Relaxed surfaces of Ba2TaO4 (I4/mmm)

Miller indices refer to the conventional cell with roughly a = 4.1 Å, c = 13.5 Å. A slab's termination, or an adsorbate's site, needn't be the most stable one. Unless it was free, the lattice is the bulk crystal's, which may come from another functional.

A (001) slab (4 Ba, 8 O and 2 Ta atoms), relaxed in r2SCAN:
14
Lattice="4.0856 0 0 0 4.0856 0 0 0 26.5599" pbc="T T F"
Ba 2.043 2.043 7.869
O 0 0 7.962
Ta 0 0 9.916
O 2.043 0 9.917
O 0 2.043 9.917
O 0 0 11.945
Ba 2.043 2.043 11.922
Ba 0 0 14.638
O 2.043 2.043 14.615
O 2.043 0 16.643
O 0 2.043 16.643
Ta 2.043 2.043 16.644
O 2.043 2.043 18.598
Ba 0 0 18.691
